Relaxed surfaces of KGdS2 (R-3m)

Miller indices refer to the conventional cell with roughly a = 4.1 Å, c = 21.9 Å. A slab's termination, or an adsorbate's site, needn't be the most stable one. Unless it was free, the lattice is the bulk crystal's, which may come from another functional.

A (10-14) slab (8 Gd, 8 K and 16 S atoms), relaxed in r2SCAN:
32
Lattice="8.1784 0 0 0 8.7086 0 0 0 24.8501" pbc="T T F"
K 2.044 1.885 7.781
K 6.133 1.885 7.781
S 4.088 4.405 7.785
S 8.177 4.405 7.785
S 4.088 8.093 8.142
S 8.177 8.093 8.142
Gd 2.044 6.162 8.166
Gd 6.133 6.162 8.166
S 2.044 6.291 10.831
S 6.133 6.291 10.831
K 0 3.804 10.906
K 4.089 3.804 10.906
Gd 0 8.226 10.925
Gd 4.089 8.226 10.925
S 2.045 1.377 11.105
S 6.134 1.377 11.105
S 0 8.222 13.745
S 4.089 8.222 13.745
Gd 2.045 1.373 13.925
Gd 6.134 1.373 13.925
K 2.045 5.795 13.944
K 6.134 5.795 13.944
S 0.001 3.308 14.019
S 4.09 3.308 14.019
S 2.046 1.505 16.708
S 6.135 1.505 16.708
Gd 0.001 3.437 16.684
Gd 4.09 3.437 16.684
S 2.046 5.194 17.065
S 6.135 5.194 17.065
K 0.001 7.714 17.069
K 4.09 7.714 17.069

A (10-17) slab (20 Gd, 20 K and 40 S atoms), relaxed in r2SCAN:
80
Lattice="8.1784 0 0 0 22.0741 0 0 0 27.2997" pbc="T T F"
K 6.136 2.236 7.768
K 4.087 13.273 7.768
S 4.112 0.192 8.652
S 8.154 0.192 8.654
S 2.069 11.229 8.654
S 6.111 11.229 8.652
Gd 4.092 9.403 9.227
Gd 8.177 9.446 9.168
Gd 6.131 20.44 9.227
Gd 2.046 20.483 9.168
S 2.032 7.624 9.3
S 6.147 7.602 9.296
S 4.076 18.64 9.296
S 0.013 18.661 9.3
K 0.04 5.338 10.107
K 4.048 5.336 10.105
K 2.005 16.375 10.107
K 6.175 16.373 10.105
S 6.135 3.01 10.868
S 4.088 14.047 10.868
S 2.044 3.01 10.986
S 0 14.047 10.986
Gd 0.015 1.151 11.256
Gd 4.075 1.153 11.254
Gd 2.03 12.188 11.256
Gd 6.148 12.19 11.254
S 4.091 10.301 11.732
S 8.176 10.295 11.696
S 2.047 21.332 11.696
S 6.132 21.338 11.732
K 2.039 7.925 12.478
K 6.139 7.918 12.481
K 0.006 18.962 12.478
K 4.084 18.955 12.481
S 0.01 5.627 13.334
S 4.078 5.629 13.331
S 2.035 16.664 13.334
S 6.145 16.666 13.331
Gd 6.133 3.771 13.636
Gd 4.09 14.808 13.636
Gd 2.044 3.749 13.662
Gd 0.001 14.786 13.662
S 4.099 1.893 13.964
S 8.167 1.891 13.967
S 2.056 12.928 13.967
S 6.124 12.93 13.964
K 4.095 10.632 14.82
K 8.173 10.638 14.817
K 2.05 21.675 14.817
K 6.128 21.669 14.82
S 2.042 8.256 15.566
S 6.137 8.262 15.602
S 0.002 19.293 15.566
S 4.087 19.299 15.602
Gd 4.104 6.369 16.043
Gd 8.164 6.367 16.044
Gd 2.059 17.404 16.044
Gd 6.119 17.406 16.043
S 6.134 4.51 16.312
S 4.089 15.547 16.312
S 2.045 4.509 16.43
S 8.178 15.546 16.43
K 4.129 2.181 17.191
K 8.138 2.183 17.193
K 2.085 13.22 17.193
K 6.094 13.218 17.191
S 4.102 10.933 17.998
S 8.165 10.954 18.003
S 2.058 21.991 18.003
S 6.121 21.97 17.998
Gd 6.135 9.111 18.13
Gd 2.042 9.153 18.072
Gd 4.088 20.148 18.13
Gd 0.003 20.19 18.072
S 0.023 7.327 18.647
S 4.065 7.328 18.644
S 2.022 18.365 18.647
S 6.158 18.365 18.644
K 2.046 5.284 19.532
K 8.177 16.321 19.532

A (0001) slab (8 Gd, 8 K and 16 S atoms), relaxed in r2SCAN:
32
Lattice="7.0825 0 0 0 8.1784 0 0 0 30.1958" pbc="T T F"
K 3.548 1.86 8.112
K 0.007 4.274 8.112
S 5.918 2.08 9.894
S 2.377 4.054 9.894
S 5.896 6.148 9.978
S 2.354 8.164 9.978
Gd 1.186 2.024 11.446
Gd 4.728 4.11 11.446
Gd 1.18 6.148 11.424
Gd 4.721 8.164 11.424
S 7.079 -0.001 12.932
S 3.549 2.052 12.927
S 0.008 4.082 12.927
S 3.538 6.134 12.932
K 2.365 0.002 15.098
K 5.9 2.042 15.096
K 2.359 4.092 15.096
K 5.906 6.132 15.098
S 1.185 2.045 17.262
S 4.727 4.089 17.262
S 1.174 6.142 17.268
S 4.715 8.171 17.268
Gd 7.078 0.021 18.751
Gd 3.543 2.058 18.77
Gd 0.002 4.076 18.77
Gd 3.537 6.113 18.751
S 5.91 2.061 20.216
S 2.368 4.073 20.216
S 5.887 6.171 20.303
S 2.346 8.142 20.303
K 4.714 0.192 22.089
K 1.173 5.941 22.089
